Relaxed crystal structures

Mo7Si15O41(BO3)(PO4) (P1), relaxed in r2SCAN+U:
{"group": "P1", "cell": {"a": 9.727, "b": 8.874, "c": 10.611, "alpha": 89.99, "beta": 110.54, "gamma": 89.72}, "sites": [["P", "1a", 0.0059, 0.1699, -0.0061], ["Mo", "1a", -0.0006, 0.0993, 0.4975], ["Mo", "1a", 0.9879, 0.8952, 0.2332], ["Mo", "1a", 0.0127, 0.8943, 0.7626], ["Mo", "1a", 0.4999, 0.5891, 0.001], ["Mo", "1a", 0.5003, 0.6036, 0.4994], ["Mo", "1a", 0.4933, 0.4013, 0.2452], ["Mo", "1a", 0.5033, 0.3998, 0.7523], ["B", "1a", 0.2109, 0.471, 0.994], ["Si", "1a", 0.8087, 0.4247, 0.0137], ["Si", "1a", 0.197, 0.5859, 0.2351], ["Si", "1a", 0.8039, 0.589, 0.7603], ["Si", "1a", 0.1966, 0.4116, 0.4873], ["Si", "1a", 0.8028, 0.4104, 0.514], ["Si", "1a", 0.1952, 0.5813, 0.7401], ["Si", "1a", 0.8056, 0.5848, 0.2673], ["Si", "1a", 0.6834, 0.9062, 0.9953], ["Si", "1a", 0.3181, 0.9109, 0.0016], ["Si", "1a", 0.6885, 0.0789, 0.2452], ["Si", "1a", 0.3094, 0.079, 0.7493], ["Si", "1a", 0.7094, 0.9184, 0.5057], ["Si", "1a", 0.2904, 0.9203, 0.4889], ["Si", "1a", 0.7134, 0.0923, 0.768], ["Si", "1a", 0.2836, 0.098, 0.2266], ["O", "1a", 0.0936, 0.0846, 0.1378], ["O", "1a", 0.9024, 0.0807, 0.8588], ["O", "1a", 0.1099, 0.9283, 0.441], ["O", "1a", 0.8898, 0.928, 0.5545], ["O", "1a", 0.1292, 0.0701, 0.7019], ["O", "1a", 0.8692, 0.0722, 0.2922], ["O", "1a", 0.1396, 0.9091, 0.9426], ["O", "1a", 0.8615, 0.9118, 0.0536], ["O", "1a", 0.6243, 0.5673, 0.2076], ["O", "1a", 0.3779, 0.5667, 0.795], ["O", "1a", 0.621, 0.428, 0.4542], ["O", "1a", 0.3788, 0.4297, 0.5459], ["O", "1a", 0.6226, 0.5747, 0.7054], ["O", "1a", 0.3789, 0.5767, 0.2942], ["O", "1a", 0.6291, 0.4171, 0.9594], ["O", "1a", 0.3632, 0.4358, 0.042], ["O", "1a", 0.1183, 0.2519, 0.9592], ["O", "1a", 0.8845, 0.2544, 0.031], ["O", "1a", 0.1342, 0.756, 0.2205], ["O", "1a", 0.8626, 0.7594, 0.7732], ["O", "1a", 0.1329, 0.2431, 0.4627], ["O", "1a", 0.8641, 0.2409, 0.5329], ["O", "1a", 0.1385, 0.7506, 0.7099], ["O", "1a", 0.8594, 0.7543, 0.2852], ["O", "1a", 0.6284, 0.736, 0.9674], ["O", "1a", 0.3834, 0.7447, 0.0406], ["O", "1a", 0.6228, 0.2479, 0.2201], ["O", "1a", 0.3759, 0.2471, 0.776], ["O", "1a", 0.643, 0.751, 0.4885], ["O", "1a", 0.359, 0.7533, 0.51], ["O", "1a", 0.6595, 0.2631, 0.742], ["O", "1a", 0.3424, 0.2656, 0.2621], ["O", "1a", 0.1478, 0.5087, 0.0882], ["O", "1a", 0.8604, 0.5121, 0.907], ["O", "1a", 0.1441, 0.5005, 0.3451], ["O", "1a", 0.8596, 0.4975, 0.6561], ["O", "1a", 0.1428, 0.4841, 0.6026], ["O", "1a", 0.8609, 0.4925, 0.4066], ["O", "1a", 0.1482, 0.5153, 0.8622], ["O", "1a", 0.8631, 0.4997, 0.1588], ["O", "1a", 0.6274, 0.9838, 0.1067], ["O", "1a", 0.3717, 0.9813, 0.8863], ["O", "1a", 0.6413, 0.0058, 0.364], ["O", "1a", 0.3575, 0.01, 0.6291], ["O", "1a", 0.6779, 0.0073, 0.6271], ["O", "1a", 0.3185, 0.0055, 0.3646], ["O", "1a", 0.6384, 0.0068, 0.8596], ["O", "1a", 0.3593, 0.0175, 0.1328]]}

GaMo7Si15PO48 (P1), relaxed in r2SCAN+U:
{"group": "P1", "cell": {"a": 9.586, "b": 8.735, "c": 10.796, "alpha": 89.88, "beta": 109.78, "gamma": 89.72}, "sites": [["P", "1a", -0.0059, 0.0997, 0], ["Mo", "1a", -0.0007, 0.0995, 0.5001], ["Mo", "1a", 0.9983, 0.9018, 0.2443], ["Mo", "1a", 0.0037, 0.9024, 0.758], ["Mo", "1a", 0.5017, 0.5951, -0.0009], ["Mo", "1a", 0.5015, 0.5983, 0.5032], ["Mo", "1a", 0.4983, 0.4051, 0.2468], ["Mo", "1a", 0.5017, 0.4054, 0.7528], ["Ga", "1a", 0.1833, 0.4034, 0.9868], ["Si", "1a", 0.813, 0.3998, 0.0094], ["Si", "1a", 0.1975, 0.5896, 0.2417], ["Si", "1a", 0.8096, 0.5806, 0.7634], ["Si", "1a", 0.1947, 0.4204, 0.4895], ["Si", "1a", 0.8014, 0.4133, 0.51], ["Si", "1a", 0.1929, 0.5867, 0.7381], ["Si", "1a", 0.8091, 0.5727, 0.2575], ["Si", "1a", 0.7015, 0.9143, 0.9906], ["Si", "1a", 0.2965, 0.9162, 0.0083], ["Si", "1a", 0.6953, 0.0805, 0.2423], ["Si", "1a", 0.3, 0.0878, 0.758], ["Si", "1a", 0.7036, 0.9145, 0.4972], ["Si", "1a", 0.2977, 0.921, 0.5042], ["Si", "1a", 0.7012, 0.0874, 0.7512], ["Si", "1a", 0.2918, 0.0918, 0.246], ["O", "1a", 0.1032, 0.0764, 0.1723], ["O", "1a", 0.8881, 0.0712, 0.8294], ["O", "1a", 0.1148, 0.9235, 0.4484], ["O", "1a", 0.8859, 0.9228, 0.5522], ["O", "1a", 0.1168, 0.0806, 0.7037], ["O", "1a", 0.8786, 0.0731, 0.2971], ["O", "1a", 0.1107, 0.9287, 0.961], ["O", "1a", 0.8888, 0.9436, 0.039], ["O", "1a", 0.626, 0.5728, 0.2018], ["O", "1a", 0.3771, 0.5768, 0.7961], ["O", "1a", 0.6189, 0.425, 0.4526], ["O", "1a", 0.3781, 0.4265, 0.5487], ["O", "1a", 0.6258, 0.5759, 0.7082], ["O", "1a", 0.3815, 0.577, 0.2997], ["O", "1a", 0.6306, 0.4157, 0.9541], ["O", "1a", 0.3906, 0.427, 0.0477], ["O", "1a", 0.1092, 0.2075, 0.9721], ["O", "1a", 0.8757, 0.2217, 0.0234], ["O", "1a", 0.1461, 0.767, 0.2225], ["O", "1a", 0.8703, 0.7528, 0.7857], ["O", "1a", 0.1311, 0.2489, 0.4675], ["O", "1a", 0.8601, 0.2399, 0.5326], ["O", "1a", 0.1383, 0.7635, 0.7214], ["O", "1a", 0.8727, 0.7443, 0.2705], ["O", "1a", 0.6535, 0.739, 0.9762], ["O", "1a", 0.3623, 0.7453, 0.0225], ["O", "1a", 0.6314, 0.2509, 0.2215], ["O", "1a", 0.3654, 0.2576, 0.7792], ["O", "1a", 0.6414, 0.7441, 0.4792], ["O", "1a", 0.3676, 0.7527, 0.5259], ["O", "1a", 0.6446, 0.2598, 0.7277], ["O", "1a", 0.348, 0.2638, 0.2633], ["O", "1a", 0.13, 0.497, 0.1101], ["O", "1a", 0.8663, 0.4837, 0.8997], ["O", "1a", 0.1423, 0.5177, 0.3554], ["O", "1a", 0.8556, 0.5047, 0.6465], ["O", "1a", 0.1396, 0.5058, 0.5962], ["O", "1a", 0.8586, 0.4906, 0.3995], ["O", "1a", 0.1255, 0.5003, 0.8334], ["O", "1a", 0.8621, 0.4754, 0.1535], ["O", "1a", 0.6484, 0.99, 0.1041], ["O", "1a", 0.3494, 0.9993, 0.8975], ["O", "1a", 0.6451, -0.0001, 0.3559], ["O", "1a", 0.351, 0.009, 0.644], ["O", "1a", 0.6585, 0.0004, 0.6122], ["O", "1a", 0.3383, 0.0109, 0.3888], ["O", "1a", 0.6348, 0.0041, 0.8524], ["O", "1a", 0.3584, 0.0026, 0.148]]}

Mo7Si15BAsO48 (P1), relaxed in r2SCAN+U:
{"group": "P1", "cell": {"a": 9.679, "b": 8.751, "c": 10.653, "alpha": 90.02, "beta": 109.56, "gamma": 90.16}, "sites": [["As", "1a", -0.0046, 0.1069, 0.9936], ["Mo", "1a", 0.0019, 0.0973, 0.5033], ["Mo", "1a", 0.9978, 0.9047, 0.2438], ["Mo", "1a", 0.0005, 0.9067, 0.7656], ["Mo", "1a", 0.5026, 0.6031, 0.0043], ["Mo", "1a", 0.5001, 0.597, 0.4992], ["Mo", "1a", 0.496, 0.3987, 0.247], ["Mo", "1a", 0.4974, 0.4024, 0.7521], ["Si", "1a", 0.19, 0.4116, 0.9911], ["Si", "1a", 0.8065, 0.4106, 0.0078], ["Si", "1a", 0.1955, 0.588, 0.2393], ["Si", "1a", 0.8012, 0.5862, 0.7588], ["Si", "1a", 0.196, 0.4168, 0.4912], ["Si", "1a", 0.8022, 0.4128, 0.5096], ["Si", "1a", 0.1956, 0.5882, 0.7447], ["Si", "1a", 0.8081, 0.5814, 0.2584], ["Si", "1a", 0.6981, 0.9175, 0.9896], ["B", "1a", 0.3631, 0.9221, 0.0208], ["Si", "1a", 0.6989, 0.086, 0.2424], ["Si", "1a", 0.3041, 0.0788, 0.763], ["Si", "1a", 0.7029, 0.9141, 0.4949], ["Si", "1a", 0.2995, 0.9154, 0.5039], ["Si", "1a", 0.6936, 0.0913, 0.7436], ["Si", "1a", 0.2996, 0.0766, 0.24], ["O", "1a", 0.1131, 0.0753, 0.1779], ["O", "1a", 0.8761, 0.0902, 0.8117], ["O", "1a", 0.1184, 0.9244, 0.4495], ["O", "1a", 0.8837, 0.9243, 0.5525], ["O", "1a", 0.1232, 0.0744, 0.7066], ["O", "1a", 0.8802, 0.0753, 0.2967], ["O", "1a", 0.0927, 0.9528, 0.9476], ["O", "1a", 0.8802, 0.9424, 0.0422], ["O", "1a", 0.6254, 0.5706, 0.1991], ["O", "1a", 0.3792, 0.5745, 0.8041], ["O", "1a", 0.6211, 0.423, 0.452], ["O", "1a", 0.3771, 0.4248, 0.5459], ["O", "1a", 0.6203, 0.575, 0.704], ["O", "1a", 0.3768, 0.5752, 0.2927], ["O", "1a", 0.6257, 0.4203, 0.9557], ["O", "1a", 0.3704, 0.4222, 0.0464], ["O", "1a", 0.1228, 0.2394, 0.9714], ["O", "1a", 0.8711, 0.2357, 0.0284], ["O", "1a", 0.1351, 0.7595, 0.2182], ["O", "1a", 0.8548, 0.7607, 0.7751], ["O", "1a", 0.1336, 0.2456, 0.4697], ["O", "1a", 0.8634, 0.2417, 0.5304], ["O", "1a", 0.141, 0.7593, 0.7313], ["O", "1a", 0.8672, 0.754, 0.2753], ["O", "1a", 0.6529, 0.742, 0.9742], ["O", "1a", 0.3823, 0.7661, 0.0233], ["O", "1a", 0.6373, 0.257, 0.2213], ["O", "1a", 0.3664, 0.2512, 0.7791], ["O", "1a", 0.6386, 0.7433, 0.4733], ["O", "1a", 0.3638, 0.7451, 0.5228], ["O", "1a", 0.6339, 0.2618, 0.718], ["O", "1a", 0.3589, 0.2494, 0.2647], ["O", "1a", 0.1357, 0.4958, 0.1008], ["O", "1a", 0.8605, 0.4945, 0.8979], ["O", "1a", 0.1422, 0.5083, 0.3519], ["O", "1a", 0.8561, 0.5049, 0.6481], ["O", "1a", 0.1449, 0.5003, 0.6032], ["O", "1a", 0.8584, 0.4954, 0.3995], ["O", "1a", 0.1381, 0.4958, 0.8495], ["O", "1a", 0.8633, 0.4927, 0.1512], ["O", "1a", 0.6434, 0.9952, 0.1027], ["O", "1a", 0.3571, 0.9981, 0.907], ["O", "1a", 0.646, 0.0029, 0.354], ["O", "1a", 0.3555, 0.0013, 0.6465], ["O", "1a", 0.6486, -0.0006, 0.605], ["O", "1a", 0.3437, -0.0044, 0.3844], ["O", "1a", 0.6341, 0.009, 0.851], ["O", "1a", 0.3605, 0.9942, 0.1349]]}

Mo7Si15BAsO48 (P1), relaxed in r2SCAN+U:
{"group": "P1", "cell": {"a": 8.861, "b": 9.679, "c": 10.664, "alpha": 109.22, "beta": 90.73, "gamma": 90.33}, "sites": [["Mo", "1a", 0.995, 0.002, 0.998], ["Mo", "1a", 0.0054, 0.9999, 0.5048], ["Mo", "1a", 0.2016, 1.0025, 0.2512], ["Mo", "1a", 0.2054, 0.0038, 0.7544], ["Mo", "1a", 0.5077, 0.4964, 0.5001], ["Mo", "1a", 0.6994, 0.4982, 0.7549], ["Mo", "1a", 0.7076, 0.4891, 0.241], ["Si", "1a", 0.0098, 0.3012, 0.2641], ["Si", "1a", 0.0114, 0.7019, 0.2495], ["Si", "1a", 0.014, 0.6963, 0.7394], ["Si", "1a", 0.0227, 0.3075, 0.759], ["Si", "1a", 0.1685, 0.7002, 0.998], ["Si", "1a", 0.1728, 0.31, 0.0175], ["Si", "1a", 0.1941, 0.3007, 0.5093], ["Si", "1a", 0.1903, 0.6966, 0.4941], ["Si", "1a", 0.5145, 0.8009, 0.2553], ["Si", "1a", 0.5228, 0.193, 0.2346], ["Si", "1a", 0.5165, 0.8017, 0.7578], ["Si", "1a", 0.5323, 0.1909, 0.7435], ["Si", "1a", 0.686, 0.8015, 0.5077], ["B", "1a", 0.6764, 0.1399, 0.9782], ["Si", "1a", 0.6905, 0.1915, 0.4897], ["Si", "1a", 0.6911, 0.7978, 0.0046], ["As", "1a", 0.4581, 0.5082, 0.0225], ["O", "1a", 0.0257, 0.1206, 0.2036], ["O", "1a", 0.0329, 0.1266, 0.709], ["O", "1a", 0.0273, 0.8777, 0.7974], ["O", "1a", 0.0312, 0.8818, 0.3031], ["O", "1a", 0.067, 0.3573, 0.1455], ["O", "1a", 0.0778, 0.6434, 0.1017], ["O", "1a", 0.0955, 0.6416, 0.8509], ["O", "1a", 0.1063, 0.3589, 0.6482], ["O", "1a", 0.0991, 0.6417, 0.6001], ["O", "1a", 0.1083, 0.6431, 0.3505], ["O", "1a", 0.1124, 0.3662, 0.8996], ["O", "1a", 0.1147, 0.3547, 0.3962], ["O", "1a", 0.1662, 0.8806, 0.0491], ["O", "1a", 0.1703, 0.1298, 0.9563], ["O", "1a", 0.1785, 0.1201, 0.4562], ["O", "1a", 0.1797, 0.8778, 0.5511], ["O", "1a", 0.3358, 0.3852, 0.0659], ["O", "1a", 0.3404, 0.6442, 0.9949], ["O", "1a", 0.3506, 0.1348, 0.2234], ["O", "1a", 0.3463, 0.8639, 0.2754], ["O", "1a", 0.3581, 0.1371, 0.7324], ["O", "1a", 0.3467, 0.8625, 0.7793], ["O", "1a", 0.3579, 0.6338, 0.4818], ["O", "1a", 0.3649, 0.3581, 0.5294], ["O", "1a", 0.5151, 0.6181, 0.2029], ["O", "1a", 0.5345, 0.3736, 0.297], ["O", "1a", 0.5294, 0.6212, 0.7054], ["O", "1a", 0.5488, 0.3709, 0.7781], ["O", "1a", 0.5946, 0.1427, 0.0884], ["O", "1a", 0.6096, 0.1512, 0.8646], ["O", "1a", 0.5979, 0.8472, 0.1411], ["O", "1a", 0.597, 0.857, 0.6472], ["O", "1a", 0.608, 0.1363, 0.3451], ["O", "1a", 0.6042, 0.855, 0.3955], ["O", "1a", 0.6117, 0.1308, 0.5994], ["O", "1a", 0.6086, 0.86, 0.8972], ["O", "1a", 0.6702, 0.6209, 0.4514], ["O", "1a", 0.6775, 0.3728, 0.5497], ["O", "1a", 0.7004, 0.3986, 0.0768], ["O", "1a", 0.6928, 0.6192, 0.9393], ["O", "1a", 0.839, 0.6527, 0.249], ["O", "1a", 0.8428, 0.3634, 0.2984], ["O", "1a", 0.8438, 0.628, 0.7181], ["O", "1a", 0.8543, 0.3686, 0.7756], ["O", "1a", 0.8291, 0.1183, 0.9808], ["O", "1a", 0.8566, 0.8646, 0.5317], ["O", "1a", 0.8605, 0.8584, 0.0316], ["O", "1a", 0.8624, 0.1367, 0.4766]]}
